Relaxed point defects in Sn5Te6 (R-3m)

Each is one defect in a periodic cell, named by the atoms that it adds and removes. Nearby atoms may have rearranged, and its site needn't be the most stable one. Unless it was free, the lattice is the bulk crystal's, which may come from another functional.

One Sn vacancy (Sn34Te42), relaxed in r2SCAN+rVV10:
76
Lattice="8.68 7.5171 0 -10.85 3.7586 0 -13.02 -10.0228 21.4509" pbc="T T T"
Sn -2.144 3.694 0.001
Sn -6.576 3.769 0.001
Sn 4.406 7.506 -0.001
Sn -4.301 7.569 0.005
Sn -0.026 7.582 -0.001
Te 0.003 2.44 1.796
Te -8.735 2.541 1.795
Te -4.347 2.501 1.804
Te -6.511 6.272 1.805
Te -2.16 6.26 1.803
Te 2.174 6.265 1.795
Te 6.573 6.299 1.79
Sn -6.613 1.288 3.668
Sn 0.027 4.905 3.669
Sn 4.426 5.088 3.67
Sn -10.838 1.246 3.756
Sn -2.183 1.253 3.755
Sn -8.676 5.031 3.759
Sn -4.336 5.016 3.767
Te -8.683 -0.018 5.439
Te -4.354 0.019 5.435
Te 2.194 3.77 5.44
Te -10.848 3.763 5.455
Te -6.508 3.759 5.455
Te -2.162 3.759 5.457
Te -4.334 7.524 5.459
Sn -6.502 -1.251 7.596
Sn -10.842 -1.237 7.609
Sn -2.179 -1.234 7.608
Sn -8.683 2.491 7.6
Sn -4.324 2.502 7.611
Sn 0.026 2.511 7.608
Sn -6.516 6.262 7.608
Te -8.67 -2.496 9.189
Te -4.342 -2.504 9.194
Te -10.853 1.26 9.196
Te -6.505 1.252 9.187
Te -2.16 1.263 9.201
Te -8.672 5.003 9.199
Te -4.337 5.015 9.185
Te -10.853 -3.762 12.266
Te -6.518 -3.75 12.252
Te -13.03 -0.01 12.25
Te -8.685 0.001 12.264
Te -4.337 -0.008 12.255
Te -6.52 3.749 12.262
Te -10.848 3.757 12.257
Sn -8.674 -5.01 13.843
Sn -15.216 -1.258 13.842
Sn -10.866 -1.25 13.84
Sn -13.011 2.487 13.843
Sn -4.348 2.489 13.842
Sn -6.507 -1.238 13.851
Sn -8.688 2.504 13.855
Te -10.856 -6.271 15.992
Te -17.384 -2.517 16.011
Te -13.028 -2.506 15.994
Te -8.682 -2.506 15.996
Te -4.342 -2.51 15.995
Te -10.836 1.233 16.016
Te -6.507 1.27 16.012
Sn -10.854 -3.764 17.684
Sn -6.514 -3.778 17.692
Sn -13.007 0 17.696
Sn -4.352 0.007 17.695
Sn -19.616 -3.835 17.781
Sn -15.217 -3.652 17.782
Sn -8.577 -0.036 17.783
Te -13.03 -5.007 19.647
Te -8.679 -5.019 19.646
Te -10.843 -1.249 19.647
Te -21.763 -5.047 19.661
Te -17.364 -5.012 19.656
Te -6.455 -1.288 19.656
Te -15.193 -1.187 19.655
Sn -10.889 -6.316 21.446
